Relaxed structures from a DFT study of the etch step (*O)3TiF + HF(g) + H2O(g) → (*O)2TiF2···*OH + H2O(g) (HF adding across the Ti-O back bond, with H2O as the proton's relay; Ti in place of the reacting Si atom) on α-cristobalite SiO2(101) with 4.9 single silanols per nm²

They can include metastable forms, forms that only their symmetry keeps from distorting, and reference structures, such as a clean host or a free molecule. Many lattices were held, and may come from another functional. Learned potentials proposed many of the starting structures, and made any amorphous part.

A slab (2 F, 18 H, 64 O, 31 Si and 1 Ti atoms), relaxed in r2SCAN+rVV10 with the first 40 atoms held:
116
Lattice="12.8567 0 0 -2.0524 12.6918 0 0 0 25" pbc="T T F"
H 7.08 2.814 6
H 3.353 5.987 6
H -0.375 9.16 6
H 8.755 12.333 6
H 1.73 0.184 6.474
H 10.859 3.357 6.474
H 7.132 6.53 6.474
H 3.405 9.703 6.474
O 5.86 1.102 7.332
O 2.133 4.275 7.332
O 11.262 7.448 7.332
O 7.535 10.621 7.332
Si 6.589 2.542 7.355
Si 2.862 5.715 7.355
Si -0.866 8.888 7.355
Si 8.264 12.061 7.355
Si 2.254 0.295 7.843
O 9.267 0.518 7.774
Si 11.383 3.467 7.843
O 5.539 3.691 7.774
Si 7.656 6.64 7.843
O 1.812 6.864 7.774
Si 3.929 9.813 7.843
O 10.941 10.037 7.774
O 0 2.816 7.898
O 9.129 5.989 7.898
O 5.402 9.162 7.898
O 1.675 12.335 7.898
Si 5.232 0.017 8.345
O 2.383 1.84 8.29
Si 1.505 3.19 8.345
O 11.512 5.013 8.29
Si 10.634 6.363 8.345
O 7.785 8.186 8.29
Si 6.907 9.536 8.345
O 4.058 11.358 8.29
O 7.806 2.577 8.414
O 4.078 5.75 8.414
O 0.351 8.923 8.414
O 9.481 12.096 8.414
Si 9.105 1.716 8.847
Si 1.65 8.065 8.849
O 10.405 2.678 8.868
Si 5.378 4.893 8.852
O 6.684 5.846 8.867
O 2.954 9.02 8.867
Si 10.78 11.238 8.85
O -0.774 12.195 8.864
O 5.244 0.639 9.837
O 1.551 3.87 9.808
O 10.634 6.986 9.834
O 6.92 10.177 9.826
O 8.92 1.1 10.328
O 1.443 7.485 10.343
O 10.59 10.656 10.343
O 5.192 4.321 10.353
O 0.174 2.186 11.223
O 1.689 11.682 11.238
Si 4.513 0.415 11.254
Si 0.901 3.629 11.259
Si 10.012 6.824 11.31
O 5.524 8.493 11.272
Si 6.271 9.937 11.283
O 9.203 5.42 11.395
O 3.492 1.644 11.526
O -0.143 4.811 11.601
O 9.024 8.052 11.632
O 5.24 11.124 11.662
Si 9.496 1.324 11.821
Si 5.689 4.493 11.885
Si 1.979 7.675 11.859
Si -1.744 10.866 11.862
O 10.984 0.729 11.993
O 3.447 7.038 12.032
O 9.598 2.915 12.131
O 7.162 3.849 12.086
O -0.302 10.173 12.076
O 2.114 9.243 12.244
O -1.537 12.436 12.199
Si 12.513 1.106 12.315
O 5.809 6.048 12.311
O 2.056 3.673 12.395
Si 8.701 4.235 12.361
O 11.21 6.835 12.394
Si 4.978 7.434 12.378
O 7.441 9.983 12.399
Si 1.229 10.593 12.354
O 5.597 0.456 12.461
Si 3.341 2.741 12.716
Si -0.349 5.942 12.749
O 4.657 3.675 12.826
O 0.949 6.902 12.84
Si 8.783 9.168 12.793
O 8.553 0.575 12.888
O 10.046 10.175 12.854
Ti 4.981 12.258 13.063
O -0.201 1.745 13.811
O 1.419 11.253 13.832
O 8.834 4.644 13.95
O 5.206 8.04 13.867
H 4.923 8.951 14.044
O 2.968 2.004 14.121
H 0.695 1.713 14.18
H 9.662 5.067 14.221
O -0.717 5.233 14.168
F 4.555 10.891 14.215
H 3.444 1.193 14.337
O 8.61 8.49 14.251
H 2.194 10.963 14.327
H -0.265 4.41 14.381
H 7.721 8.187 14.469
F 6.888 0.685 14.852
H 8.546 3.17 14.906
H 7.613 1.445 15.041
H 9.39 1.878 15.078
O 8.558 2.288 15.35

A slab (2 F, 18 H, 64 O, 31 Si and 1 Ti atoms), relaxed in r2SCAN+rVV10 with the first 40 atoms held:
116
Lattice="12.8567 0 0 -2.0524 12.6918 0 0 0 25" pbc="T T F"
H 7.08 2.814 6
H 3.353 5.987 6
H -0.375 9.16 6
H 8.755 12.333 6
H 1.73 0.184 6.474
H 10.859 3.357 6.474
H 7.132 6.53 6.474
H 3.405 9.703 6.474
O 5.86 1.102 7.332
O 2.133 4.275 7.332
O 11.262 7.448 7.332
O 7.535 10.621 7.332
Si 6.589 2.542 7.355
Si 2.862 5.715 7.355
Si -0.866 8.888 7.355
Si 8.264 12.061 7.355
Si 2.254 0.295 7.843
O 9.267 0.518 7.774
Si 11.383 3.467 7.843
O 5.539 3.691 7.774
Si 7.656 6.64 7.843
O 1.812 6.864 7.774
Si 3.929 9.813 7.843
O 10.941 10.037 7.774
O 0 2.816 7.898
O 9.129 5.989 7.898
O 5.402 9.162 7.898
O 1.675 12.335 7.898
Si 5.232 0.017 8.345
O 2.383 1.84 8.29
Si 1.505 3.19 8.345
O 11.512 5.013 8.29
Si 10.634 6.363 8.345
O 7.785 8.186 8.29
Si 6.907 9.536 8.345
O 4.058 11.358 8.29
O 7.806 2.577 8.414
O 4.078 5.75 8.414
O 0.351 8.923 8.414
O 9.481 12.096 8.414
Si 9.105 1.717 8.84
O 10.405 2.675 8.867
Si 5.379 4.894 8.853
O 6.682 5.847 8.865
Si 1.647 8.063 8.85
O 2.953 9.018 8.867
Si 10.777 11.238 8.85
O -0.773 12.19 8.865
O 5.26 0.626 9.847
O 1.552 3.872 9.804
O 10.661 7.011 9.821
O 6.933 10.156 9.838
O 8.923 1.097 10.327
O 1.416 7.476 10.336
O 10.547 10.68 10.346
O 5.205 4.318 10.353
O 0.144 2.187 11.193
Si 0.886 3.625 11.245
O 1.703 11.675 11.237
Si 4.51 0.413 11.258
O 9.133 5.492 11.312
Si 10.01 6.854 11.284
O 5.472 8.564 11.325
Si 6.306 9.96 11.313
O 3.494 1.651 11.505
O -0.165 4.801 11.58
O 9.059 8.105 11.607
O 5.395 11.238 11.699
Si 9.503 1.434 11.786
Si 5.679 4.519 11.891
Si 1.936 7.667 11.857
Si 11.085 10.893 11.858
O 9.621 3.025 12.023
O 3.412 7.042 12.01
O -0.332 10.193 12.017
O 10.946 0.784 12.057
O 7.159 3.899 12.13
O 2.053 9.232 12.244
O -1.574 12.461 12.204
Si 12.498 1.142 12.328
Si 8.701 4.321 12.327
O 5.782 6.082 12.288
Si 1.191 10.594 12.344
O 2.041 3.667 12.379
O 11.182 6.807 12.392
Si 4.93 7.456 12.387
O 7.459 9.957 12.445
O 5.551 0.46 12.516
Si 3.331 2.744 12.701
Si -0.376 5.913 12.743
O 4.64 3.69 12.819
O 0.917 6.878 12.839
Si 8.817 9.166 12.815
O 8.456 0.828 12.906
O 10.051 10.204 12.881
Ti 4.846 12.174 13.164
H 8.572 1.355 13.802
O -0.16 1.824 13.793
O 1.31 11.256 13.827
O 8.922 4.749 13.892
O 5.117 8.013 13.898
F 4.035 10.67 13.87
H 0.741 1.779 14.149
O 2.963 1.986 14.097
H 9.801 5.087 14.131
O -0.751 5.179 14.147
H 4.728 8.884 14.077
H 3.347 1.113 14.247
H -0.401 4.292 14.297
O 8.688 8.449 14.257
H 2.133 11.02 14.279
H 7.819 8.106 14.493
H 8.707 3.143 14.846
F 7.188 0 14.886
O 8.783 2.181 15.005
H 8.071 1.906 15.596

A slab (2 F, 18 H, 64 O, 31 Si and 1 Ti atoms), relaxed in r2SCAN+rVV10 with the first 40 atoms held:
116
Lattice="12.8567 0 0 -2.0524 12.6918 0 0 0 25" pbc="T T F"
H 7.08 2.814 6
H 3.353 5.987 6
H -0.375 9.16 6
H 8.755 12.333 6
H 1.73 0.184 6.474
H 10.859 3.357 6.474
H 7.132 6.53 6.474
H 3.405 9.703 6.474
O 5.86 1.102 7.332
O 2.133 4.275 7.332
O 11.262 7.448 7.332
O 7.535 10.621 7.332
Si 6.589 2.542 7.355
Si 2.862 5.715 7.355
Si -0.866 8.888 7.355
Si 8.264 12.061 7.355
Si 2.254 0.295 7.843
O 9.267 0.518 7.774
Si 11.383 3.467 7.843
O 5.539 3.691 7.774
Si 7.656 6.64 7.843
O 1.812 6.864 7.774
Si 3.929 9.813 7.843
O 10.941 10.037 7.774
O 0 2.816 7.898
O 9.129 5.989 7.898
O 5.402 9.162 7.898
O 1.675 12.335 7.898
Si 5.232 0.017 8.345
O 2.383 1.84 8.29
Si 1.505 3.19 8.345
O 11.512 5.013 8.29
Si 10.634 6.363 8.345
O 7.785 8.186 8.29
Si 6.907 9.536 8.345
O 4.058 11.358 8.29
O 7.806 2.577 8.414
O 4.078 5.75 8.414
O 0.351 8.923 8.414
O 9.481 12.096 8.414
Si 5.374 4.895 8.843
Si 10.777 11.239 8.849
Si 9.106 1.714 8.852
O 10.405 2.679 8.865
O 6.685 5.84 8.871
Si 1.651 8.066 8.854
O 2.954 9.021 8.867
O -0.773 12.19 8.865
O 5.277 0.626 9.84
O 1.569 3.869 9.808
O 10.638 6.979 9.837
O 6.924 10.181 9.821
O 8.937 1.111 10.34
O 5.138 4.32 10.339
O 10.557 10.669 10.342
O 1.457 7.503 10.358
O 0.221 2.161 11.217
O 1.716 11.675 11.242
Si 4.57 0.392 11.267
Si 0.941 3.608 11.263
Si 10.04 6.821 11.325
O 5.544 8.499 11.279
Si 6.281 9.95 11.283
O 9.22 5.428 11.427
O 3.544 1.629 11.512
O -0.109 4.778 11.62
O 9.056 8.051 11.647
O 5.251 11.135 11.657
Si 9.51 1.342 11.838
Si 5.694 4.498 11.839
Si 1.983 7.68 11.882
Si -1.754 10.861 11.853
O 10.999 0.746 12.003
O 7.163 3.839 11.98
O -0.312 10.147 12.002
O 9.617 2.935 12.131
O 3.462 7.067 12.055
O -1.532 12.424 12.219
Si 12.532 1.105 12.322
O 5.806 6.038 12.297
O 2.081 9.242 12.309
Si 1.202 10.597 12.333
O 2.117 3.652 12.386
Si 8.686 4.227 12.351
O 11.253 6.824 12.389
Si 5.001 7.445 12.387
O 7.465 9.992 12.385
O 5.624 0.427 12.49
Si 3.386 2.706 12.707
O 4.721 3.646 12.846
Si -0.325 5.911 12.764
Si 8.793 9.169 12.801
O 8.545 0.609 12.897
O 0.972 6.874 12.856
O 10.063 10.169 12.871
Ti 5.038 12.235 13.107
O -0.156 1.779 13.799
O 1.35 11.355 13.774
O 8.636 4.607 13.946
O 5.268 8.024 13.877
O 3.085 1.953 14.119
H 5.072 8.959 14.06
H 3.42 1.05 14.207
H 0.729 1.713 14.185
O -0.68 5.192 14.179
H 5.879 3.182 14.3
H -0.368 4.288 14.301
O 8.599 8.495 14.258
F 4.941 10.816 14.255
H 9.449 4.911 14.368
H 7.7 8.218 14.472
H 1.347 10.811 14.567
H 7.368 3.463 14.715
F 6.777 0.587 14.888
H 6.731 1.678 14.895
O 6.576 2.927 14.936

A slab (2 F, 18 H, 64 O, 31 Si and 1 Ti atoms), relaxed in r2SCAN+rVV10 with the first 40 atoms held:
116
Lattice="12.8567 0 0 -2.0524 12.6918 0 0 0 25" pbc="T T F"
H 7.08 2.814 6
H 3.353 5.987 6
H -0.375 9.16 6
H 8.755 12.333 6
H 1.73 0.184 6.474
H 10.859 3.357 6.474
H 7.132 6.53 6.474
H 3.405 9.703 6.474
O 5.86 1.102 7.332
O 2.133 4.275 7.332
O 11.262 7.448 7.332
O 7.535 10.621 7.332
Si 6.589 2.542 7.355
Si 2.862 5.715 7.355
Si -0.866 8.888 7.355
Si 8.264 12.061 7.355
Si 2.254 0.295 7.843
O 9.267 0.518 7.774
Si 11.383 3.467 7.843
O 5.539 3.691 7.774
Si 7.656 6.64 7.843
O 1.812 6.864 7.774
Si 3.929 9.813 7.843
O 10.941 10.037 7.774
O 0 2.816 7.898
O 9.129 5.989 7.898
O 5.402 9.162 7.898
O 1.675 12.335 7.898
Si 5.232 0.017 8.345
O 2.383 1.84 8.29
Si 1.505 3.19 8.345
O 11.512 5.013 8.29
Si 10.634 6.363 8.345
O 7.785 8.186 8.29
Si 6.907 9.536 8.345
O 4.058 11.358 8.29
O 7.806 2.577 8.414
O 4.078 5.75 8.414
O 0.351 8.923 8.414
O 9.481 12.096 8.414
Si 9.105 1.716 8.848
Si 1.65 8.065 8.85
O 10.405 2.678 8.867
Si 5.378 4.894 8.852
O 6.684 5.846 8.867
O 2.953 9.02 8.867
Si 10.78 11.238 8.85
O -0.774 12.195 8.864
O 5.243 0.635 9.838
O 1.553 3.871 9.807
O 10.635 6.986 9.835
O 6.917 10.177 9.826
O 8.922 1.103 10.33
O 1.442 7.487 10.343
O 10.585 10.658 10.343
O 5.191 4.32 10.352
O 0.17 2.18 11.208
O 1.684 11.677 11.235
Si 4.509 0.409 11.254
Si 0.897 3.623 11.253
Si 10.009 6.819 11.31
O 5.517 8.491 11.271
Si 6.266 9.933 11.282
O 9.195 5.417 11.387
O 3.489 1.638 11.525
O -0.151 4.803 11.594
O 9.023 8.048 11.633
O 5.236 11.121 11.664
Si 9.493 1.328 11.826
Si 5.683 4.492 11.885
Si 1.971 7.672 11.862
Si -1.751 10.867 11.862
O 10.981 0.733 12.002
O 3.441 7.037 12.037
O 9.592 2.917 12.139
O 7.156 3.848 12.091
O -0.31 10.171 12.074
O -1.542 12.436 12.203
Si 12.513 1.109 12.312
O 5.802 6.046 12.311
O 2.103 9.239 12.254
O 2.049 3.666 12.392
Si 8.694 4.238 12.361
O 11.203 6.823 12.398
Si 4.972 7.433 12.379
O 7.436 9.977 12.399
Si 1.221 10.591 12.353
O 5.59 0.446 12.463
Si 3.335 2.735 12.714
Si -0.355 5.929 12.748
O 4.649 3.673 12.823
O 0.94 6.893 12.838
Si 8.779 9.165 12.794
O 8.547 0.577 12.89
O 10.039 10.176 12.854
Ti 4.979 12.254 13.065
O -0.187 1.766 13.799
O 1.408 11.26 13.828
O 8.826 4.662 13.946
O 5.204 8.04 13.867
H 4.928 8.952 14.047
O 2.963 1.996 14.118
H 0.711 1.73 14.164
H 9.655 5.084 14.216
O -0.713 5.207 14.163
F 4.58 10.893 14.231
H 3.432 1.179 14.327
H -0.305 4.352 14.336
O 8.608 8.489 14.253
H 2.164 10.952 14.342
H 7.72 8.179 14.469
F 6.863 0.697 14.85
H 8.525 3.187 14.911
H 7.58 1.454 15.04
H 9.365 1.893 15.079
O 8.535 2.304 15.353

A slab (2 F, 18 H, 64 O, 31 Si and 1 Ti atoms), relaxed in r2SCAN+rVV10 with the first 40 atoms held:
116
Lattice="12.8567 0 0 -2.0524 12.6918 0 0 0 25" pbc="T T F"
H 7.08 2.814 6
H 3.353 5.987 6
H -0.375 9.16 6
H 8.755 12.333 6
H 1.73 0.184 6.474
H 10.859 3.357 6.474
H 7.132 6.53 6.474
H 3.405 9.703 6.474
O 5.86 1.102 7.332
O 2.133 4.275 7.332
O 11.262 7.448 7.332
O 7.535 10.621 7.332
Si 6.589 2.542 7.355
Si 2.862 5.715 7.355
Si -0.866 8.888 7.355
Si 8.264 12.061 7.355
Si 2.254 0.295 7.843
O 9.267 0.518 7.774
Si 11.383 3.467 7.843
O 5.539 3.691 7.774
Si 7.656 6.64 7.843
O 1.812 6.864 7.774
Si 3.929 9.813 7.843
O 10.941 10.037 7.774
O 0 2.816 7.898
O 9.129 5.989 7.898
O 5.402 9.162 7.898
O 1.675 12.335 7.898
Si 5.232 0.017 8.345
O 2.383 1.84 8.29
Si 1.505 3.19 8.345
O 11.512 5.013 8.29
Si 10.634 6.363 8.345
O 7.785 8.186 8.29
Si 6.907 9.536 8.345
O 4.058 11.358 8.29
O 7.806 2.577 8.414
O 4.078 5.75 8.414
O 0.351 8.923 8.414
O 9.481 12.096 8.414
Si 5.376 4.897 8.839
Si 9.106 1.714 8.852
O 10.405 2.677 8.866
O 6.686 5.841 8.871
Si 1.649 8.063 8.852
O 2.953 9.019 8.866
Si 10.779 11.238 8.852
O -0.774 12.194 8.865
O 5.224 0.632 9.846
O 1.574 3.872 9.803
O 10.649 6.983 9.836
O 6.946 10.179 9.821
O 8.92 1.116 10.339
O 5.156 4.322 10.337
O 1.451 7.467 10.341
O 10.58 10.667 10.348
O 0.255 2.156 11.229
Si 4.561 0.385 11.299
Si 0.959 3.609 11.262
Si 10.066 6.811 11.328
O 5.551 8.492 11.254
Si 6.304 9.933 11.278
O 1.755 11.649 11.297
O 9.268 5.404 11.418
O 3.527 1.599 11.627
O -0.109 4.763 11.618
O 9.067 8.025 11.661
O 5.281 11.123 11.651
Si 9.524 1.322 11.829
Si 5.737 4.514 11.825
O 11.019 0.726 11.933
Si 2.006 7.642 11.853
Si -1.726 10.848 11.861
O 7.198 3.841 11.969
O 3.485 7.01 11.998
O -0.284 10.143 12.018
O 9.641 2.91 12.146
O 2.136 9.204 12.244
O -1.517 12.411 12.235
Si 12.54 1.087 12.305
Si 8.724 4.214 12.349
O 5.859 6.053 12.28
O 2.15 3.689 12.362
O 11.28 6.82 12.393
Si 5.006 7.433 12.355
O 7.475 9.962 12.394
Si 1.238 10.544 12.375
O 5.682 0.449 12.467
Si 3.414 2.756 12.745
O 4.766 3.676 12.842
Si -0.303 5.898 12.764
O 1.005 6.848 12.847
Si 8.813 9.151 12.809
O 8.587 0.575 12.902
O 10.079 10.153 12.867
Ti 5.049 12.224 13.084
O -0.192 1.763 13.79
O 5.224 8.021 13.85
O 8.675 4.608 13.941
O 1.312 11.131 13.882
H 4.962 8.941 14.031
O 3.179 2.06 14.195
H 5.982 3.119 14.178
O -0.641 5.167 14.178
F 4.677 10.805 14.197
H 0.577 1.483 14.299
H -0.387 4.24 14.251
O 8.621 8.488 14.271
H 9.488 4.924 14.356
H 2.146 11.066 14.358
H 7.724 8.203 14.483
H 7.415 3.437 14.718
F 6.858 0.544 14.91
H 6.798 1.612 14.891
O 6.617 2.891 14.886
H 3.347 2.573 14.989

A slab (2 F, 18 H, 64 O, 31 Si and 1 Ti atoms), relaxed in r2SCAN+rVV10 with the first 40 atoms held:
116
Lattice="12.8567 0 0 -2.0524 12.6918 0 0 0 25" pbc="T T F"
H 7.08 2.814 6
H 3.353 5.987 6
H -0.375 9.16 6
H 8.755 12.333 6
H 1.73 0.184 6.474
H 10.859 3.357 6.474
H 7.132 6.53 6.474
H 3.405 9.703 6.474
O 5.86 1.102 7.332
O 2.133 4.275 7.332
O 11.262 7.448 7.332
O 7.535 10.621 7.332
Si 6.589 2.542 7.355
Si 2.862 5.715 7.355
Si -0.866 8.888 7.355
Si 8.264 12.061 7.355
Si 2.254 0.295 7.843
O 9.267 0.518 7.774
Si 11.383 3.467 7.843
O 5.539 3.691 7.774
Si 7.656 6.64 7.843
O 1.812 6.864 7.774
Si 3.929 9.813 7.843
O 10.941 10.037 7.774
O 0 2.816 7.898
O 9.129 5.989 7.898
O 5.402 9.162 7.898
O 1.675 12.335 7.898
Si 5.232 0.017 8.345
O 2.383 1.84 8.29
Si 1.505 3.19 8.345
O 11.512 5.013 8.29
Si 10.634 6.363 8.345
O 7.785 8.186 8.29
Si 6.907 9.536 8.345
O 4.058 11.358 8.29
O 7.806 2.577 8.414
O 4.078 5.75 8.414
O 0.351 8.923 8.414
O 9.481 12.096 8.414
Si 5.373 4.894 8.849
Si 1.652 8.066 8.848
Si 9.105 1.718 8.851
O 10.407 2.677 8.868
O 6.685 5.84 8.868
O 2.954 9.022 8.866
Si 10.779 11.238 8.854
O -0.773 12.192 8.865
O 5.253 0.627 9.841
O 1.555 3.87 9.806
O 10.672 6.96 9.844
O 6.922 10.175 9.827
O 8.917 1.137 10.347
O 5.136 4.329 10.343
O 1.453 7.486 10.341
O 10.574 10.669 10.353
O 0.237 2.132 11.21
O 1.7 11.652 11.228
Si 4.531 0.381 11.26
Si 0.929 3.595 11.261
Si 10.06 6.765 11.319
O 5.565 8.438 11.251
Si 6.284 9.896 11.282
O 9.217 5.379 11.38
O 3.507 1.602 11.544
O -0.142 4.746 11.625
O 9.07 7.998 11.622
O 5.237 11.056 11.69
Si 9.494 1.318 11.847
O 7.155 3.807 11.948
Si 5.679 4.462 11.859
Si 1.988 7.66 11.859
Si -1.753 10.84 11.876
O 10.995 0.749 11.975
O 3.463 7.03 12.025
O -0.304 10.151 12.047
Si 12.524 1.097 12.319
O 9.561 2.889 12.261
Si 8.66 4.222 12.349
O 5.818 6.006 12.328
O 2.114 9.225 12.267
Si 1.224 10.572 12.345
O -1.561 12.401 12.265
O 2.094 3.654 12.382
O 11.231 6.749 12.428
Si 4.998 7.403 12.37
O 7.465 9.935 12.39
O 5.617 0.404 12.464
Si 3.359 2.708 12.725
O 4.686 3.63 12.828
Si -0.306 5.875 12.787
O 0.962 6.879 12.827
Si 8.796 9.102 12.778
O 8.577 0.504 12.889
O 10.058 10.11 12.869
Ti 4.997 12.209 13.081
O -0.213 1.79 13.796
O 1.392 11.258 13.816
O 8.719 4.666 13.929
O 5.239 8.031 13.85
H 4.93 8.934 14.028
O 2.977 1.979 14.131
H 0.676 1.778 14.181
O -0.494 5.173 14.231
H 8.75 5.598 14.177
O 8.552 8.348 14.199
H 3.418 1.144 14.33
H -0.476 4.21 14.254
F 4.631 10.86 14.268
H 2.078 10.892 14.383
H 7.624 8.303 14.464
F 6.891 0.684 14.848
H 7.601 1.446 15.034
H 8.49 3.219 14.953
H 9.387 1.961 15.062
O 8.538 2.319 15.351

A slab (2 F, 16 H, 63 O, 31 Si and 1 Ti atoms), relaxed in r2SCAN+rVV10 with the first 40 atoms held:
113
Lattice="12.8567 0 0 -2.0524 12.6918 0 0 0 25" pbc="T T F"
H 7.08 2.814 6
H 3.353 5.987 6
H -0.375 9.16 6
H 8.755 12.333 6
H 1.73 0.184 6.474
H 10.859 3.357 6.474
H 7.132 6.53 6.474
H 3.405 9.703 6.474
O 5.86 1.102 7.332
O 2.133 4.275 7.332
O 11.262 7.448 7.332
O 7.535 10.621 7.332
Si 6.589 2.542 7.355
Si 2.862 5.715 7.355
Si -0.866 8.888 7.355
Si 8.264 12.061 7.355
Si 2.254 0.295 7.843
O 9.267 0.518 7.774
Si 11.383 3.467 7.843
O 5.539 3.691 7.774
Si 7.656 6.64 7.843
O 1.812 6.864 7.774
Si 3.929 9.813 7.843
O 10.941 10.037 7.774
O 0 2.816 7.898
O 9.129 5.989 7.898
O 5.402 9.162 7.898
O 1.675 12.335 7.898
Si 5.232 0.017 8.345
O 2.383 1.84 8.29
Si 1.505 3.19 8.345
O 11.512 5.013 8.29
Si 10.634 6.363 8.345
O 7.785 8.186 8.29
Si 6.907 9.536 8.345
O 4.058 11.358 8.29
O 7.806 2.577 8.414
O 4.078 5.75 8.414
O 0.351 8.923 8.414
O 9.481 12.096 8.414
Si 5.379 4.895 8.847
Si 10.777 11.236 8.85
Si 9.105 1.718 8.852
O 10.408 2.669 8.869
O 6.678 5.854 8.862
Si 1.649 8.064 8.855
O 2.953 9.024 8.863
O -0.773 12.188 8.864
O 1.556 3.861 9.81
O 10.643 7.037 9.811
O 6.944 10.166 9.827
O 5.273 0.6 9.861
O 8.898 1.1 10.344
O 5.203 4.301 10.334
O 1.461 7.484 10.347
O 10.534 10.663 10.335
H 5.517 11.999 10.758
O 0.143 2.192 11.21
Si 4.518 0.422 11.286
Si 0.895 3.623 11.259
O 9.165 5.454 11.258
Si 9.99 6.844 11.275
Si 6.296 9.988 11.289
O 1.657 11.715 11.269
O 5.378 8.669 11.361
O 5.375 11.36 11.475
O 3.561 1.698 11.552
O -0.134 4.819 11.589
O 9.004 8.076 11.623
Si 9.489 1.423 11.84
Si 5.717 4.564 11.849
Si 11.07 10.87 11.849
Si 1.948 7.704 11.88
O 10.948 0.767 12.013
O -0.354 10.148 11.999
O 9.617 3.01 12.063
O 7.176 3.922 12.089
O 3.417 7.078 12.105
O 5.823 6.145 12.159
O 2.065 9.279 12.231
O -1.575 12.44 12.18
Si 12.492 1.118 12.315
Si 8.719 4.331 12.341
O 2.046 3.641 12.398
O 11.176 6.82 12.369
Si 4.952 7.483 12.404
O 7.429 10.003 12.419
Si 1.149 10.607 12.352
O 5.592 0.387 12.501
Si 3.393 2.813 12.729
Si -0.377 5.942 12.74
O 4.666 3.803 12.818
O 0.903 6.928 12.839
Si 8.774 9.169 12.809
O 8.495 0.739 12.914
O 10.017 10.196 12.863
Ti 4.986 12.486 13.385
O -0.182 1.769 13.797
O 8.894 4.866 13.854
O 5.274 7.961 13.916
F 4.969 10.753 13.933
O 1.152 11.211 13.853
O -0.74 5.217 14.149
H 5.086 8.886 14.136
H 0.65 1.584 14.25
O 3.147 2.1 14.17
H 9.785 5.055 14.177
H 1.894 11.725 14.176
H -0.353 4.352 14.324
O 8.619 8.5 14.264
H 7.803 8.02 14.45
H 3.894 2.038 14.772
F 6.644 0.476 14.97

A slab (2 F, 16 H, 63 O, 31 Si and 1 Ti atoms), relaxed in r2SCAN+rVV10 with the first 40 atoms held:
113
Lattice="12.8567 0 0 -2.0524 12.6918 0 0 0 25" pbc="T T F"
H 7.08 2.814 6
H 3.353 5.987 6
H -0.375 9.16 6
H 8.755 12.333 6
H 1.73 0.184 6.474
H 10.859 3.357 6.474
H 7.132 6.53 6.474
H 3.405 9.703 6.474
O 5.86 1.102 7.332
O 2.133 4.275 7.332
O 11.262 7.448 7.332
O 7.535 10.621 7.332
Si 6.589 2.542 7.355
Si 2.862 5.715 7.355
Si -0.866 8.888 7.355
Si 8.264 12.061 7.355
Si 2.254 0.295 7.843
O 9.267 0.518 7.774
Si 11.383 3.467 7.843
O 5.539 3.691 7.774
Si 7.656 6.64 7.843
O 1.812 6.864 7.774
Si 3.929 9.813 7.843
O 10.941 10.037 7.774
O 0 2.816 7.898
O 9.129 5.989 7.898
O 5.402 9.162 7.898
O 1.675 12.335 7.898
Si 5.232 0.017 8.345
O 2.383 1.84 8.29
Si 1.505 3.19 8.345
O 11.512 5.013 8.29
Si 10.634 6.363 8.345
O 7.785 8.186 8.29
Si 6.907 9.536 8.345
O 4.058 11.358 8.29
O 7.806 2.577 8.414
O 4.078 5.75 8.414
O 0.351 8.923 8.414
O 9.481 12.096 8.414
Si 5.379 4.894 8.849
Si 9.103 1.717 8.854
O 10.408 2.668 8.869
O 6.678 5.853 8.863
Si 1.65 8.065 8.857
O 2.953 9.024 8.864
Si 10.778 11.238 8.85
O -0.772 12.189 8.864
O 5.294 0.609 9.849
O 1.559 3.849 9.818
O 10.639 7.03 9.814
O 6.936 10.164 9.828
O 8.885 1.099 10.343
O 5.196 4.304 10.338
O 10.539 10.686 10.345
O 1.458 7.5 10.356
H 5.45 11.96 10.757
O 0.135 2.169 11.203
O 1.675 11.709 11.237
Si 4.535 0.418 11.265
Si 0.893 3.598 11.263
O 9.168 5.432 11.259
Si 9.987 6.827 11.277
Si 6.292 9.976 11.292
O 5.398 8.639 11.365
O 3.541 1.676 11.503
O 5.341 11.325 11.483
O -0.13 4.796 11.598
O 9.001 8.057 11.628
Si 9.466 1.401 11.845
Si 5.704 4.545 11.859
Si 1.941 7.705 11.893
Si 11.076 10.875 11.861
O 10.931 0.745 11.997
O -0.336 10.182 12.002
O 9.603 2.988 12.085
O 7.166 3.909 12.09
O 3.411 7.078 12.107
O 5.802 6.12 12.197
O -1.585 12.443 12.241
Si 12.463 1.117 12.318
Si 8.71 4.316 12.346
O 2.056 9.273 12.277
O 2.034 3.59 12.416
O 11.176 6.801 12.369
Si 4.947 7.473 12.419
O 7.438 10.002 12.41
Si 1.179 10.625 12.352
O 5.612 0.433 12.467
Si 3.392 2.761 12.705
Si -0.379 5.923 12.744
O 4.654 3.761 12.815
O 0.897 6.914 12.841
Si 8.773 9.159 12.807
O 8.485 0.703 12.918
O 10.03 10.173 12.862
Ti 4.955 12.488 13.407
O -0.251 1.807 13.79
O 1.363 11.243 13.838
O 8.878 4.864 13.855
O 5.258 7.965 13.928
F 5.01 10.765 13.966
H 1.106 12.158 13.996
O 3.183 1.957 14.114
H 5.064 8.889 14.144
H 9.766 5.064 14.18
O -0.735 5.196 14.153
H 0.572 1.649 14.265
H -0.409 4.299 14.289
O 8.612 8.498 14.265
H 7.784 8.044 14.459
H 3.916 1.978 14.738
F 6.633 0.533 14.967
